Relaxed structures: Fd-3m Ti2C(100) on Fm-3m SrS(100)

1 cell of Ti2C(100) on 2 of SrS(100), with [01-1] along [001]; the film is strained by −1.1% and −1.1% in the plane and +1.2% along its normal. The learned potential PET-MAD placed the film on the substrate, for up to three pairs of terminations. DFT then relaxed up to 6 Å on each side of the interface, with the rest of the substrate held and the rest of the film rigid, and the same atoms of each slab alone.

The interface (12 C, 12 S, 12 Sr and 24 Ti atoms), relaxed in r2SCAN+rVV10:
60
Lattice="4.2603 4.2603 0 -4.2603 4.2603 0 0 0 43.2" pbc="T T F"
S 0.004 0.003 7.271
Sr -2.126 2.133 7.317
S 0.004 4.264 7.271
Sr -2.126 6.393 7.317
S -2.127 2.134 10.275
S 2.133 2.134 10.275
Sr -4.255 4.264 10.259
Sr 0.005 4.264 10.259
S 0 0 13.281
Sr -2.13 2.13 13.281
Sr 2.13 2.13 13.281
S 0 4.26 13.281
Sr 0 0 16.294
S -2.13 2.13 16.294
S 2.13 2.13 16.294
Sr 0 4.26 16.294
Sr 2.106 2.152 19.318
S -0.025 4.283 19.296
Sr 2.139 6.379 19.287
S 0.01 8.508 19.316
Sr -0.075 4.332 22.246
S 2.05 2.207 22.301
S 2.198 6.319 22.256
Sr 0.056 8.461 22.327
Ti 2.079 6.438 24.78
C -2.097 4.2 24.948
C 0.057 6.354 24.948
Ti -2.021 6.279 24.985
Ti -0.001 4.258 25.276
Ti 0.094 8.423 25.408
Ti -2.087 4.272 27.152
Ti -0.015 6.344 27.152
C -2.103 6.36 27.192
Ti 0.072 2.15 27.286
C 0.012 4.245 27.273
Ti 2.107 4.185 27.286
Ti 2.119 2.139 29.322
Ti 0.066 4.191 29.347
C 0.03 2.101 29.395
C 2.156 4.227 29.395
Ti 4.243 4.274 29.45
Ti 2.203 6.315 29.474
Ti -0.005 2.059 31.504
Ti 2.197 4.261 31.503
Ti -2.135 4.189 31.626
Ti 0.071 6.395 31.626
C 2.164 6.353 31.576
C 0.03 8.486 31.574
C -2.093 4.23 33.722
Ti 0.002 4.254 33.745
Ti -2.075 6.328 33.745
C 0.025 6.35 33.72
Ti 2.123 6.395 33.69
Ti 0.067 8.448 33.689
Ti 0.09 2.156 35.77
Ti 2.101 4.168 35.762
Ti -2.046 4.28 35.791
Ti -0.025 6.303 35.788
C 0.034 4.222 35.957
C -2.104 6.359 35.959

The strained slab of Fd-3m Ti2C(100) alone (12 C and 24 Ti atoms), relaxed in r2SCAN+rVV10:
36
Lattice="4.2603 4.2603 0 -4.2603 4.2603 0 0 0 24" pbc="T T F"
C -2.111 4.221 6.485
C 0.036 6.368 6.485
Ti -0.03 4.287 6.674
Ti -2.045 6.302 6.674
Ti 2.084 6.434 6.692
Ti 0.102 8.415 6.692
C 0.018 4.239 8.747
Ti -2.076 4.256 8.677
C -2.093 6.35 8.746
Ti 0.001 6.333 8.676
Ti 0.077 2.148 8.781
Ti 2.109 4.181 8.78
Ti 2.118 2.14 10.839
Ti 0.069 4.189 10.839
C 0.03 2.101 10.899
C 2.157 4.228 10.899
Ti 4.242 4.276 10.975
Ti 2.204 6.313 10.976
Ti -0.008 2.063 13.013
Ti 2.193 4.265 13.013
Ti -2.139 4.193 13.135
Ti 0.067 6.399 13.136
C 2.161 6.356 13.086
C 0.027 8.49 13.084
C -2.097 4.234 15.232
C 0.022 6.354 15.229
Ti 2.119 6.399 15.199
Ti 0.064 8.452 15.199
Ti -0.001 4.257 15.254
Ti -2.078 6.332 15.255
Ti 0.087 2.16 17.28
Ti 2.098 4.172 17.272
Ti -2.049 4.283 17.301
Ti -0.028 6.307 17.298
C 0.03 4.226 17.467
C -2.107 6.362 17.469
